Relaxed point defects in MgGeO3 (Cmcm)

Each is one defect in a periodic cell, named by the atoms that it adds and removes. Nearby atoms may have rearranged, and its site needn't be the most stable one. Unless it was free, the lattice is the bulk crystal's, which may come from another functional.

One Mg vacancy (Ge48Mg47O144, charge -2), relaxed in r2SCAN:
239
Lattice="0 0 -13.8616 8.4284 9.3411 -6.9308 8.4284 -9.3411 -6.9308" pbc="T T T"
O 15.39 1.212 -24.638
Ge 14.037 -0.012 -24.251
O 12.632 -1.245 -23.824
O 15.459 -1.231 -23.843
O 12.651 -3.886 -22.523
Mg 11.247 -2.424 -22.504
Mg 14.053 -2.42 -22.522
O 11.231 0.79 -22.518
O 14.035 0.786 -22.508
Mg 12.643 2.246 -22.539
O 11.216 -5.888 -21.213
O 9.837 -1.212 -21.213
O 12.647 -1.221 -21.206
O 15.455 -1.225 -21.211
O 11.232 3.441 -21.215
Ge 12.622 -4.672 -20.78
Ge 9.806 -4.65 -20.776
Ge 8.429 0.009 -20.791
Ge 11.239 0.009 -20.789
Ge 14.05 0.011 -20.79
Ge 9.833 4.675 -20.793
Ge 8.428 -9.264 -20.747
O 8.428 -3.365 -20.403
O 11.252 -3.403 -20.394
O 9.83 1.243 -20.368
O 12.637 1.239 -20.363
O 15.452 1.233 -20.362
O 8.428 5.902 -20.367
O 11.237 5.899 -20.372
O 7.035 -5.302 -19.06
O 9.821 -5.302 -19.06
Mg 7.03 -2.253 -19.061
Mg 9.83 -2.251 -19.06
Mg 12.635 -2.246 -19.06
O 8.429 -0.775 -19.06
O 11.233 -0.779 -19.06
O 14.045 -0.784 -19.06
Mg 8.428 2.424 -19.06
Mg 11.238 2.425 -19.06
Mg 14.049 2.43 -19.06
O 7.025 3.885 -19.06
O 9.831 3.885 -19.06
O 12.637 3.886 -19.06
Mg 7.024 7.117 -19.06
Mg 9.833 7.117 -19.06
O 8.428 8.582 -19.059
O 7.027 1.242 -17.752
O 9.831 1.242 -17.752
O 12.637 1.239 -17.757
O 15.452 1.234 -17.756
O 8.429 5.902 -17.752
O 5.604 -3.403 -17.726
O 8.428 -3.365 -17.717
O 11.253 -3.404 -17.727
O 5.62 5.899 -17.748
O 11.237 5.899 -17.748
Ge 8.428 -9.265 -17.371
Ge 4.234 -4.672 -17.34
Ge 9.806 -4.65 -17.344
Ge 12.622 -4.672 -17.34
Ge 7.05 -4.65 -17.344
Ge 5.619 0.009 -17.33
Ge 8.429 0.009 -17.329
Ge 11.239 0.009 -17.33
Ge 14.05 0.011 -17.329
Ge 4.214 4.671 -17.323
Ge 7.024 4.675 -17.326
Ge 9.833 4.675 -17.327
O 5.64 -5.888 -16.907
O 11.216 -5.888 -16.907
O 4.211 -1.221 -16.914
O 7.021 -1.212 -16.906
O 9.836 -1.212 -16.907
O 12.647 -1.221 -16.914
O 15.454 -1.225 -16.908
O 5.625 3.441 -16.905
O 8.429 3.445 -16.905
O 11.232 3.441 -16.905
O 8.428 -5.834 -16.825
Mg 7.024 -7.085 -15.686
Mg 9.833 -7.085 -15.684
O 8.429 -8.538 -15.599
O 4.205 -3.886 -15.597
O 7.014 -3.865 -15.589
O 9.842 -3.865 -15.589
O 12.651 -3.887 -15.597
Mg 2.804 -2.42 -15.597
Mg 5.609 -2.424 -15.616
Mg 8.428 -2.422 -15.606
Mg 11.247 -2.424 -15.616
Mg 14.053 -2.42 -15.598
O 2.822 0.786 -15.611
O 5.626 0.79 -15.602
O 8.429 0.794 -15.598
O 11.231 0.789 -15.602
O 14.035 0.786 -15.612
Mg 4.214 2.246 -15.579
Mg 12.643 2.247 -15.579
Mg 7.023 2.25 -15.589
Mg 9.835 2.251 -15.589
O 7.03 5.462 -15.592
O 9.827 5.462 -15.592
Mg 8.429 6.951 -15.638
O 5.612 -5.899 -14.284
O 8.429 -5.898 -14.252
O 11.245 -5.9 -14.284
O 1.398 -1.231 -14.275
O 4.225 -1.245 -14.296
O 7.028 -1.231 -14.288
O 9.83 -1.231 -14.289
O 12.633 -1.245 -14.296
O 15.46 -1.231 -14.275
O 5.608 3.443 -14.281
O 8.428 3.441 -14.28
O 11.248 3.442 -14.28
Ge 8.429 -9.326 -13.867
Ge 4.215 -4.67 -13.866
Ge 7.023 -4.669 -13.87
Ge 9.833 -4.67 -13.87
Ge 2.82 -0.012 -13.868
Ge 5.625 -0.005 -13.864
Ge 8.429 -0.001 -13.862
Ge 11.232 -0.006 -13.864
Ge 14.037 -0.012 -13.869
Ge 7.018 4.67 -13.857
Ge 9.839 4.67 -13.857
O 1.467 1.212 -13.48
O 4.239 1.211 -13.457
O 12.618 1.211 -13.457
O 15.389 1.212 -13.481
O 5.615 -3.44 -13.438
O 8.428 -3.434 -13.437
O 11.242 -3.44 -13.439
O 7.03 1.226 -13.445
O 9.827 1.226 -13.445
O 5.618 5.898 -13.437
O 8.428 5.893 -13.433
O 11.238 5.898 -13.437
Mg 8.428 -6.899 -12.129
O 7.013 -5.446 -12.129
O 9.844 -5.446 -12.129
Mg 4.224 -2.257 -12.129
Mg 7.03 -2.258 -12.129
Mg 9.828 -2.258 -12.129
Mg 12.634 -2.257 -12.13
O 2.831 -0.803 -12.129
O 5.629 -0.8 -12.129
O 8.429 -0.792 -12.129
O 11.228 -0.801 -12.129
O 14.026 -0.802 -12.129
Mg 2.488 2.44 -12.128
Mg 5.53 2.413 -12.129
Mg 8.428 2.419 -12.129
Mg 11.326 2.413 -12.129
Mg 14.368 2.44 -12.128
O 4.158 3.873 -12.129
O 7.004 3.868 -12.129
O 9.852 3.868 -12.129
O 12.698 3.873 -12.129
Mg 7.025 7.1 -12.129
Mg 9.833 7.101 -12.129
O 8.429 8.559 -12.128
O 5.615 -3.44 -10.82
O 8.429 -3.434 -10.821
O 11.242 -3.44 -10.82
O 1.467 1.212 -10.776
O 4.239 1.211 -10.8
O 7.03 1.226 -10.813
O 9.828 1.226 -10.813
O 12.619 1.21 -10.801
O 5.619 5.899 -10.821
O 8.428 5.894 -10.825
O 11.238 5.898 -10.821
Ge 8.429 -9.326 -10.39
Ge 4.214 -4.67 -10.392
Ge 7.024 -4.669 -10.388
Ge 9.833 -4.669 -10.389
Ge 2.82 -0.012 -10.389
Ge 5.625 -0.005 -10.394
Ge 8.429 0 -10.396
Ge 11.232 -0.005 -10.394
Ge 7.018 4.67 -10.401
Ge 9.838 4.67 -10.402
O 5.612 -5.899 -9.974
O 8.428 -5.898 -10.007
O 11.245 -5.9 -9.974
O 1.397 -1.231 -9.982
O 4.224 -1.245 -9.962
O 7.028 -1.231 -9.97
O 9.829 -1.231 -9.97
O 5.608 3.442 -9.978
O 8.428 3.441 -9.978
O 11.248 3.442 -9.978
O 8.428 -8.538 -8.657
O 4.205 -3.886 -8.661
O 7.015 -3.865 -8.67
O 9.843 -3.865 -8.669
Mg 2.804 -2.42 -8.66
Mg 8.429 -2.421 -8.653
O 5.626 0.79 -8.656
O 8.429 0.794 -8.66
Mg 4.214 2.246 -8.678
Mg 7.023 2.251 -8.67
Mg 9.835 2.251 -8.67
O 7.03 5.462 -8.666
O 9.827 5.462 -8.666
Mg 7.024 -7.085 -8.574
Mg 9.833 -7.085 -8.573
Mg 5.61 -2.424 -8.642
O 2.822 0.785 -8.646
Mg 8.429 6.951 -8.62
O 5.64 -5.888 -7.351
O 8.428 -5.834 -7.434
O 7.022 -1.212 -7.352
O 5.625 3.441 -7.354
O 8.429 3.445 -7.354
O 1.403 -1.225 -7.349
O 4.211 -1.221 -7.344
Ge 4.235 -4.672 -6.918
Ge 7.051 -4.65 -6.915
Ge 2.808 0.011 -6.928
Ge 5.619 0.009 -6.928
Ge 4.214 4.671 -6.935
Ge 7.024 4.675 -6.932
O 5.604 -3.403 -6.532
O 1.406 1.233 -6.501
O 4.221 1.239 -6.501
O 7.027 1.242 -6.506
O 5.62 5.899 -6.51
Mg 4.224 -2.245 -5.198
O 2.813 -0.785 -5.198
O 5.626 -0.779 -5.198
Mg 2.808 2.43 -5.198
Mg 5.619 2.425 -5.198
O 4.22 3.885 -5.198
O 1.406 1.233 -3.895
O 4.221 1.239 -3.895
Ge 2.808 0.01 -3.468
O 1.403 -1.225 -3.046
